Relaxed crystal structures

UOI4 (I4/m), relaxed in r2SCAN+D4:
{"group": "I4/m", "cell": {"a": 10.499, "c": 4.111}, "sites": [["U", "2a", 0, 0, 0], ["O", "2b", 0, 0, 0.5], ["I", "8h", 0.0719, 0.2639, 0]]}

CdUO4 (Cmmm), relaxed in r2SCAN+D4:
{"group": "Cmmm", "cell": {"a": 7.028, "b": 6.849, "c": 3.524}, "sites": [["U", "2a", 0, 0, 0], ["Cd", "2c", 0.5, 0, 0.5], ["O", "4i", 0, 0.2835, 0], ["O", "4h", 0.1804, 0, 0.5]]}

CdUO4 (R-3m), relaxed in r2SCAN+D4:
{"group": "R-3m", "cell": {"a": 3.843, "c": 17.578}, "sites": [["U", "3a", 0, 0, 0], ["Cd", "3b", 0, 0, 0.5], ["O", "6c", 0, 0, 0.1131], ["O", "6c", 0, 0, 0.3623]]}

UOBr4 (I4/m), relaxed in r2SCAN+D4:
{"group": "I4/m", "cell": {"a": 9.573, "c": 4.085}, "sites": [["U", "2a", 0, 0, 0], ["O", "2b", 0, 0, 0.5], ["Br", "8h", 0.0705, 0.266, 0]]}

UO2Br2 (I4/mmm), relaxed in r2SCAN+D4:
{"group": "I4/mmm", "cell": {"a": 4.105, "c": 15.865}, "sites": [["U", "2a", 0, 0, 0], ["O", "4c", 0, 0.5, 0], ["Br", "4e", 0, 0, 0.167]]}

PtUO4 (Immm), relaxed in r2SCAN+D4:
{"group": "Immm", "cell": {"a": 6.492, "b": 7.755, "c": 3.597}, "sites": [["U", "2a", 0, 0, 0], ["Pt", "2d", 0.5, 0, 0.5], ["O", "4g", 0, 0.2469, 0], ["O", "4f", 0.3041, 0.5, 0]]}

PtUO4 (C2/m), relaxed in r2SCAN+D4:
{"group": "C2/m", "cell": {"a": 9.81, "b": 3.594, "c": 6.432, "beta": 128.73}, "sites": [["U", "2a", 0, 0, 0], ["Pt", "2d", 0, 0.5, 0.5], ["O", "4i", 0.245, 0, 0.2906], ["O", "4i", 0.5357, 0, 0.8388]]}

HgUO3 (Pm-3m), relaxed in r2SCAN+D4:
{"group": "Pm-3m", "cell": {"a": 4.259}, "sites": [["Hg", "1a", 0, 0, 0], ["U", "1b", 0.5, 0.5, 0.5], ["O", "3c", 0, 0.5, 0.5]]}

ZnUO4 (R-3m), relaxed in r2SCAN+D4:
{"group": "R-3m", "cell": {"a": 3.964, "c": 15.28}, "sites": [["U", "3a", 0, 0, 0], ["Zn", "3b", 0, 0, 0.5], ["O", "6c", 0, 0, 0.1233], ["O", "6c", 0, 0, 0.3711]]}

PtUO4 (C2/m), relaxed in r2SCAN:
{"group": "C2/m", "cell": {"a": 9.929, "b": 3.605, "c": 6.471, "beta": 129.08}, "sites": [["U", "2a", 0, 0, 0], ["Pt", "2d", 0, 0.5, 0.5], ["O", "4i", 0.2458, 0, 0.2797], ["O", "4i", 0.5263, 0, 0.8299]]}
